Relaxed structures from a DFT study of hexafluoroacetylacetone (enol) adsorbed on bare monoclinic HfO2(-111)

They can include metastable forms and reference structures, such as a clean host or a free molecule. Learned potentials proposed many of the starting structures, and made any amorphous part.

A slab (C5F6H2Hf36O74), relaxed in r2SCAN+rVV10 with the first 36 atoms held:
123
Lattice="11.8704 0 0 -4.9449 11.0328 0 0 0 30" pbc="T T F"
O 7.925 3.174 5
O 2.319 6.852 5
O -3.286 10.529 5
O 10.59 0.415 5.448
O 4.985 4.093 5.448
O -0.62 7.771 5.448
O 4.385 0.5 5.553
O -1.22 4.177 5.553
O 5.045 7.855 5.553
O 8.164 0.628 5.949
Hf 9.442 2.306 5.904
O 2.559 4.306 5.949
Hf 3.837 5.984 5.904
O -3.046 7.983 5.949
Hf -1.768 9.662 5.904
O 1.771 1.988 6.135
O 8.036 5.665 6.135
O 2.431 9.343 6.135
Hf 3.791 2.556 6.16
Hf -1.815 6.234 6.16
Hf 4.451 9.911 6.16
Hf 6.25 0.095 6.445
Hf 0.579 0.316 6.425
Hf 0.645 3.773 6.445
Hf 6.844 3.994 6.425
Hf 6.91 7.45 6.445
Hf 1.239 7.671 6.425
O 5.826 2.099 6.943
O 0.221 5.776 6.943
O 6.486 9.454 6.943
O -0.571 2.208 7.154
O 5.695 5.886 7.154
O 0.089 9.564 7.154
O 8.513 3.061 7.492
O 2.908 6.738 7.492
O -2.697 10.416 7.492
O 3.733 2.893 8.127
O -1.881 6.552 8.138
O 4.398 10.236 8.132
O 6.638 0.173 8.496
O 1.021 3.845 8.508
O 7.3 7.54 8.498
O 0.234 0.265 8.732
O 6.49 3.943 8.728
O 0.889 7.62 8.731
Hf 5.481 2.022 9.029
Hf 6.153 9.373 9.033
Hf -0.131 5.715 9.068
O 4.219 0.429 9.196
O 4.872 7.791 9.203
Hf -0.297 2.235 9.292
O -1.383 4.099 9.274
Hf 5.987 5.929 9.268
Hf 0.377 9.59 9.275
O 9.622 1.669 9.533
Hf 8.524 3.532 9.486
Hf 2.93 7.204 9.505
Hf -2.665 10.873 9.471
O 4.051 5.348 9.565
O -1.571 9.038 9.552
Hf 8.374 0.073 9.735
Hf 2.771 3.779 9.731
Hf -2.819 7.429 9.776
O 1.784 1.829 10.047
O 8.015 5.514 10.057
O 2.429 9.181 10.052
O 7.209 1.913 10.274
O 1.634 5.597 10.266
O -3.983 9.278 10.291
O 4.512 2.883 10.636
O -1.093 6.621 10.647
O 5.206 10.275 10.641
O -0.289 2.506 11.343
O 5.99 6.44 11.271
O 0.396 10.057 11.286
O 8.816 3.526 11.589
O 3.202 7.216 11.643
O -2.393 10.943 11.6
O 2.41 3.654 11.816
O 3.086 11.029 11.817
O -3.174 7.371 11.871
Hf 1.508 1.7 12.214
Hf 7.587 1.97 12.328
Hf 7.619 5.481 12.332
Hf 2.076 9.104 12.329
Hf 1.974 5.645 12.373
Hf -3.598 9.365 12.352
O -0.014 5.047 12.499
Hf 4.468 3.225 12.604
O 6.482 3.782 12.588
O 0.873 7.425 12.614
Hf 5.146 10.594 12.609
Hf -1.146 6.869 12.724
O 0.266 0.14 12.762
Hf -1.338 3.494 12.789
O 6.361 8.839 12.82
O 5.702 1.467 12.87
Hf 5.05 7.165 12.866
Hf -0.51 10.796 12.894
O 9.472 1.598 13.22
O 3.914 5.226 13.166
O -1.742 9.007 13.239
O 3.271 1.669 13.309
O 9.451 5.313 13.256
O 3.951 9.067 13.271
O 0.513 2.738 13.807
O 6.561 6.286 13.77
O 1.016 9.938 13.763
C 0.414 3.529 14.928
O -0.469 6.397 14.853
O -0.988 3.873 14.976
C 1.274 4.776 15.031
F 2.681 7.406 14.977
H -1.082 4.868 15.058
C 0.731 6.031 15.169
H 2.267 4.617 15.437
C 1.631 7.1 15.808
F -0.107 1.555 16.146
F 0.978 8.212 16.067
F 1.955 2.222 16.171
C 0.677 2.636 16.167
F 2.186 6.654 16.944
F 0.447 3.299 17.305

A slab (C5F6H2Hf36O74), relaxed in r2SCAN+rVV10 with the first 36 atoms held:
123
Lattice="11.8704 0 0 -4.9449 11.0328 0 0 0 30" pbc="T T F"
O 7.925 3.174 5
O 2.319 6.852 5
O -3.286 10.529 5
O 10.59 0.415 5.448
O 4.985 4.093 5.448
O -0.62 7.771 5.448
O 4.385 0.5 5.553
O -1.22 4.177 5.553
O 5.045 7.855 5.553
O 8.164 0.628 5.949
Hf 9.442 2.306 5.904
O 2.559 4.306 5.949
Hf 3.837 5.984 5.904
O -3.046 7.983 5.949
Hf -1.768 9.662 5.904
O 1.771 1.988 6.135
O 8.036 5.665 6.135
O 2.431 9.343 6.135
Hf 3.791 2.556 6.16
Hf -1.815 6.234 6.16
Hf 4.451 9.911 6.16
Hf 6.25 0.095 6.445
Hf 0.579 0.316 6.425
Hf 0.645 3.773 6.445
Hf 6.844 3.994 6.425
Hf 6.91 7.45 6.445
Hf 1.239 7.671 6.425
O 5.826 2.099 6.943
O 0.221 5.776 6.943
O 6.486 9.454 6.943
O -0.571 2.208 7.154
O 5.695 5.886 7.154
O 0.089 9.564 7.154
O 8.513 3.061 7.492
O 2.908 6.738 7.492
O -2.697 10.416 7.492
O 3.734 2.903 8.136
O -1.875 6.554 8.122
O 4.397 10.248 8.133
O 6.638 0.181 8.501
O 1.032 3.841 8.504
O 7.291 7.541 8.489
O 0.231 0.269 8.736
O 6.49 3.94 8.73
O 0.887 7.621 8.73
Hf 5.476 2.032 9.035
Hf -0.099 5.698 9.04
Hf 6.139 9.376 9.034
O 4.219 0.429 9.194
O -1.377 4.102 9.248
O 4.867 7.789 9.206
Hf -0.295 2.242 9.303
Hf 5.985 5.924 9.269
Hf 0.38 9.594 9.274
Hf 8.536 3.536 9.488
Hf 2.921 7.198 9.519
O -1.571 9.034 9.549
Hf -2.665 10.873 9.465
O 9.632 1.671 9.562
O 4.056 5.352 9.584
Hf 8.371 0.072 9.745
Hf -2.841 7.435 9.722
Hf 2.773 3.79 9.764
O 1.785 1.83 10.045
O 8.032 5.511 10.03
O 2.425 9.185 10.046
O 7.224 1.926 10.28
O 1.627 5.592 10.266
O -3.988 9.276 10.272
O -1.095 6.617 10.592
O 4.511 2.878 10.655
O 5.189 10.253 10.651
O 6.049 6.468 11.258
O 0.4 10.056 11.29
O -0.273 2.576 11.354
O 8.859 3.58 11.621
O -2.379 10.926 11.586
O 3.171 7.246 11.66
O -3.168 7.361 11.816
O 3.082 11.02 11.83
O 2.402 3.652 11.857
Hf 1.529 1.68 12.19
Hf 7.602 1.986 12.325
Hf 7.657 5.484 12.343
Hf 2.077 9.107 12.344
Hf -3.602 9.354 12.329
O -0.033 5.07 12.531
Hf 1.989 5.655 12.462
Hf 4.489 3.225 12.634
O 6.51 3.785 12.579
Hf -1.148 6.883 12.563
Hf 5.139 10.584 12.622
O 0.256 0.122 12.666
O 0.838 7.441 12.654
Hf -1.303 3.518 12.844
Hf 5.071 7.152 12.846
O 6.37 8.843 12.839
O 5.724 1.462 12.885
Hf -0.505 10.798 12.896
O 4.035 5.247 12.997
O 9.47 1.606 13.197
O -1.742 8.976 13.214
O 3.272 1.636 13.304
O -2.365 5.381 13.344
O 3.944 9.044 13.312
O 0.452 2.563 13.801
O 6.593 6.29 13.765
O 1.003 9.928 13.785
O 1.778 5.335 14.516
C 0.343 2.765 15.15
O -0.896 3.55 15.219
F 4.495 3.825 15.277
F 10.815 0.809 15.396
C 2.191 4.461 15.379
F 1.073 0.575 15.699
H -0.729 4.387 15.67
C 1.544 3.357 15.807
F 4.051 5.908 15.784
C 0.04 1.419 15.868
C 3.605 4.664 15.936
H 2.013 2.765 16.58
F -0.138 1.604 17.18
F 3.715 4.34 17.225

A slab (C5F6H2Hf36O74), relaxed in r2SCAN+rVV10 with the first 36 atoms held:
123
Lattice="11.8704 0 0 -4.9449 11.0328 0 0 0 30" pbc="T T F"
O 7.925 3.174 5
O 2.319 6.852 5
O -3.286 10.529 5
O 10.59 0.415 5.448
O 4.985 4.093 5.448
O -0.62 7.771 5.448
O 4.385 0.5 5.553
O -1.22 4.177 5.553
O 5.045 7.855 5.553
O 8.164 0.628 5.949
Hf 9.442 2.306 5.904
O 2.559 4.306 5.949
Hf 3.837 5.984 5.904
O -3.046 7.983 5.949
Hf -1.768 9.662 5.904
O 1.771 1.988 6.135
O 8.036 5.665 6.135
O 2.431 9.343 6.135
Hf 3.791 2.556 6.16
Hf -1.815 6.234 6.16
Hf 4.451 9.911 6.16
Hf 6.25 0.095 6.445
Hf 0.579 0.316 6.425
Hf 0.645 3.773 6.445
Hf 6.844 3.994 6.425
Hf 6.91 7.45 6.445
Hf 1.239 7.671 6.425
O 5.826 2.099 6.943
O 0.221 5.776 6.943
O 6.486 9.454 6.943
O -0.571 2.208 7.154
O 5.695 5.886 7.154
O 0.089 9.564 7.154
O 8.513 3.061 7.492
O 2.908 6.738 7.492
O -2.697 10.416 7.492
O 3.736 2.901 8.134
O -1.859 6.596 8.119
O 4.396 10.254 8.129
O 6.639 0.177 8.502
O 1.038 3.856 8.494
O 7.296 7.542 8.495
O 0.226 0.272 8.726
O 6.493 3.942 8.737
O 0.889 7.628 8.736
Hf 5.484 2.034 9.03
Hf 6.138 9.373 9.028
Hf -0.109 5.708 9.053
O 4.214 0.431 9.187
O -1.393 4.108 9.158
O 4.869 7.783 9.191
Hf -0.28 2.256 9.264
Hf 5.988 5.928 9.28
Hf 0.365 9.603 9.292
Hf 8.547 3.544 9.494
Hf 2.929 7.169 9.493
Hf -2.679 10.914 9.479
O 9.652 1.673 9.583
O 4.056 5.343 9.575
O -1.56 9.045 9.612
Hf 8.382 0.1 9.728
Hf -2.823 7.43 9.732
Hf 2.756 3.775 9.765
O 1.756 1.854 10.043
O 8.04 5.516 10.023
O 2.439 9.178 10.042
O 7.223 1.919 10.279
O 1.637 5.591 10.272
O -3.99 9.296 10.26
O -1.142 6.518 10.621
O 5.167 10.232 10.643
O 4.512 2.866 10.652
O -0.246 2.798 11.263
O 6.048 6.438 11.277
O 0.449 10.156 11.326
O 8.85 3.564 11.61
O 3.278 7.254 11.64
O -2.372 10.974 11.596
O -3.171 7.383 11.826
O 3.077 11.021 11.819
O 2.423 3.72 11.86
O 0.848 7.522 12.18
Hf 2.168 9.047 12.165
Hf 1.389 1.841 12.331
Hf 7.615 1.988 12.334
Hf 7.724 5.451 12.3
Hf -3.642 9.383 12.294
Hf 2.039 5.716 12.458
O 0.206 0.153 12.554
Hf 4.502 3.234 12.611
O 6.515 3.76 12.596
Hf -1.138 6.974 12.623
Hf 5.114 10.599 12.611
O 0.093 5.219 12.845
Hf -0.661 10.883 12.817
Hf -1.181 3.546 12.851
Hf 5.143 7.12 12.924
O 6.361 8.863 12.909
O 5.74 1.391 12.96
O 4.062 5.212 13.098
O -1.785 9.055 13.146
O 9.47 1.592 13.212
O 3.264 1.697 13.283
O -2.318 5.38 13.298
O 3.904 9.061 13.296
O 6.705 6.263 13.747
O 0.314 2.636 13.764
O 0.85 9.615 13.881
O 2.051 6.417 14.489
H 0.486 6.895 14.677
O -0.205 7.608 14.652
C 0.535 8.821 14.974
F -1.015 10.703 15.166
F 4.771 7.136 15.342
C 2.409 7.276 15.421
C 1.759 8.406 15.739
C -0.407 9.68 15.897
C 3.671 6.908 16.161
F 3.713 5.621 16.481
F -1.377 8.995 16.462
H 2.147 9.06 16.501
F 0.276 10.322 16.842
F 3.887 7.632 17.254

A slab (C5F6H2Hf36O74), relaxed in r2SCAN+rVV10 with the first 36 atoms held:
123
Lattice="11.8704 0 0 -4.9449 11.0328 0 0 0 30" pbc="T T F"
O 7.925 3.174 5
O 2.319 6.852 5
O -3.286 10.529 5
O 10.59 0.415 5.448
O 4.985 4.093 5.448
O -0.62 7.771 5.448
O 4.385 0.5 5.553
O -1.22 4.177 5.553
O 5.045 7.855 5.553
O 8.164 0.628 5.949
Hf 9.442 2.306 5.904
O 2.559 4.306 5.949
Hf 3.837 5.984 5.904
O -3.046 7.983 5.949
Hf -1.768 9.662 5.904
O 1.771 1.988 6.135
O 8.036 5.665 6.135
O 2.431 9.343 6.135
Hf 3.791 2.556 6.16
Hf -1.815 6.234 6.16
Hf 4.451 9.911 6.16
Hf 6.25 0.095 6.445
Hf 0.579 0.316 6.425
Hf 0.645 3.773 6.445
Hf 6.844 3.994 6.425
Hf 6.91 7.45 6.445
Hf 1.239 7.671 6.425
O 5.826 2.099 6.943
O 0.221 5.776 6.943
O 6.486 9.454 6.943
O -0.571 2.208 7.154
O 5.695 5.886 7.154
O 0.089 9.564 7.154
O 8.513 3.061 7.492
O 2.908 6.738 7.492
O -2.697 10.416 7.492
O 3.739 2.893 8.13
O -1.866 6.585 8.131
O 4.399 10.27 8.127
O 6.642 0.185 8.5
O 1.036 3.854 8.496
O 7.299 7.537 8.498
O 0.23 0.273 8.733
O 6.491 3.943 8.731
O 0.889 7.625 8.739
Hf 5.49 2.018 9.033
Hf -0.12 5.707 9.027
Hf 6.143 9.388 9.055
O 4.212 0.431 9.189
O -1.397 4.112 9.168
O 4.872 7.782 9.168
Hf -0.294 2.245 9.274
Hf 5.983 5.928 9.268
Hf 0.381 9.61 9.286
Hf 8.532 3.551 9.482
Hf 2.937 7.222 9.498
Hf -2.672 10.864 9.486
O 9.653 1.685 9.61
O 4.042 5.349 9.571
O -1.553 9.026 9.584
Hf 2.778 3.774 9.727
Hf 8.393 0.07 9.759
Hf -2.847 7.448 9.753
O 1.777 1.828 10.044
O 8.025 5.527 10.036
O 2.422 9.2 10.054
O 7.225 1.928 10.285
O 1.615 5.592 10.274
O -3.973 9.282 10.271
O 4.517 2.882 10.643
O -1.096 6.541 10.645
O 5.124 10.187 10.636
O -0.2 2.833 11.274
O 6.004 6.425 11.272
O 0.423 10.129 11.292
O 8.845 3.604 11.593
O 3.236 7.226 11.599
O -2.352 10.948 11.628
O 2.428 3.673 11.822
O -3.188 7.39 11.842
O 8.063 0.033 11.875
Hf 1.502 1.721 12.191
O 0.149 0.206 12.26
Hf 7.601 2.028 12.329
Hf 7.664 5.509 12.335
Hf 2.015 5.671 12.327
Hf 2.092 9.136 12.329
Hf -3.589 9.401 12.391
Hf 4.475 3.239 12.61
O 6.492 3.819 12.591
Hf -1.111 6.91 12.602
O 0.903 7.451 12.597
Hf 5.131 10.608 12.674
Hf -1.271 3.53 12.781
O 6.373 8.854 12.806
O 5.715 1.499 12.901
O 0.132 5.106 12.921
Hf 5.072 7.182 12.864
Hf -0.501 10.812 12.926
O -1.592 8.885 13.104
O 9.483 1.727 13.221
O 3.877 5.274 13.218
O 3.269 1.709 13.292
O -2.331 5.363 13.297
O 3.929 8.999 13.283
O 0.285 2.484 13.844
O 6.601 6.309 13.77
O 1.042 9.945 13.776
O -3.357 10.429 14.348
H -0.021 1.731 14.367
O 5.744 10.713 14.791
C -3.408 10.083 15.556
F -1.121 10.707 15.613
C 6.037 9.98 15.76
F 4.78 7.991 15.913
F -1.619 8.684 16.238
F 3.709 9.854 16.242
C 7.32 9.761 16.279
C -2.042 9.952 16.255
C 4.865 9.239 16.437
H 7.424 9.313 17.257
F -2.078 10.36 17.526
F 5.058 9.099 17.757

A slab (C5F6H2Hf36O74), relaxed in r2SCAN+rVV10 with the first 36 atoms held:
123
Lattice="11.8704 0 0 -4.9449 11.0328 0 0 0 30" pbc="T T F"
O 7.925 3.174 5
O 2.319 6.852 5
O -3.286 10.529 5
O 10.59 0.415 5.448
O 4.985 4.093 5.448
O -0.62 7.771 5.448
O 4.385 0.5 5.553
O -1.22 4.177 5.553
O 5.045 7.855 5.553
O 8.164 0.628 5.949
Hf 9.442 2.306 5.904
O 2.559 4.306 5.949
Hf 3.837 5.984 5.904
O -3.046 7.983 5.949
Hf -1.768 9.662 5.904
O 1.771 1.988 6.135
O 8.036 5.665 6.135
O 2.431 9.343 6.135
Hf 3.791 2.556 6.16
Hf -1.815 6.234 6.16
Hf 4.451 9.911 6.16
Hf 6.25 0.095 6.445
Hf 0.579 0.316 6.425
Hf 0.645 3.773 6.445
Hf 6.844 3.994 6.425
Hf 6.91 7.45 6.445
Hf 1.239 7.671 6.425
O 5.826 2.099 6.943
O 0.221 5.776 6.943
O 6.486 9.454 6.943
O -0.571 2.208 7.154
O 5.695 5.886 7.154
O 0.089 9.564 7.154
O 8.513 3.061 7.492
O 2.908 6.738 7.492
O -2.697 10.416 7.492
O 3.728 2.9 8.131
O -1.866 6.567 8.126
O 4.396 10.238 8.131
O 6.638 0.177 8.496
O 1.033 3.845 8.503
O 7.294 7.543 8.498
O 0.235 0.268 8.727
O 6.486 3.944 8.734
O 0.89 7.62 8.737
Hf 5.48 2.03 9.026
Hf -0.103 5.703 9.046
Hf 6.142 9.374 9.034
O 4.214 0.429 9.18
O -1.377 4.101 9.23
O 4.871 7.787 9.221
Hf -0.295 2.237 9.275
Hf 5.982 5.933 9.302
Hf 0.38 9.594 9.272
O 9.634 1.672 9.542
Hf 8.53 3.54 9.48
Hf 2.929 7.193 9.525
Hf -2.663 10.878 9.472
O 4.044 5.346 9.574
O -1.563 9.032 9.575
Hf 8.374 0.084 9.733
Hf -2.833 7.429 9.736
Hf 2.763 3.785 9.755
O 8.039 5.516 10.024
O 1.769 1.829 10.057
O 2.429 9.183 10.054
O 7.216 1.928 10.271
O 1.627 5.597 10.285
O -3.985 9.281 10.278
O 4.497 2.87 10.634
O -1.107 6.563 10.621
O 5.2 10.277 10.638
O -0.277 2.599 11.326
O 6.013 6.4 11.299
O 0.41 10.11 11.273
O 8.857 3.544 11.584
O -2.392 10.945 11.601
O 3.222 7.236 11.687
O 8.04 0.023 11.809
O -3.162 7.363 11.83
O 2.384 3.657 11.852
Hf 1.504 1.703 12.223
Hf 7.607 1.99 12.328
Hf 7.655 5.47 12.318
Hf 2.078 9.12 12.305
Hf -3.609 9.357 12.331
Hf 2.035 5.672 12.449
O 0.839 7.468 12.517
Hf 4.492 3.21 12.596
O 6.514 3.77 12.59
Hf -1.141 6.885 12.604
Hf 5.136 10.6 12.608
O 0.251 0.142 12.706
O 0.041 5.089 12.696
Hf -1.28 3.506 12.79
O 6.354 8.844 12.829
O 5.722 1.455 12.886
Hf -0.508 10.801 12.887
Hf 5.085 7.147 12.995
O 4.035 5.166 13.052
O 9.483 1.634 13.242
O -1.747 8.99 13.205
O 3.256 1.665 13.331
O -2.347 5.314 13.289
O 3.914 9.125 13.273
O 6.686 6.287 13.776
O 0.988 9.904 13.772
O 0.364 2.619 13.867
H 0.847 3.166 14.493
O 1.953 5.916 14.587
F -0.737 7.043 15.049
O 4.343 7.245 15.065
C 1.563 6.671 15.518
C 3.613 7.952 15.776
F 5.382 9.558 15.781
F -0.195 5.139 15.956
C 0.112 6.438 15.956
C 2.275 7.687 16.124
F 3.406 10.269 16.314
C 4.239 9.225 16.392
H 1.781 8.326 16.841
F -0.191 6.949 17.14
F 4.514 9.014 17.692
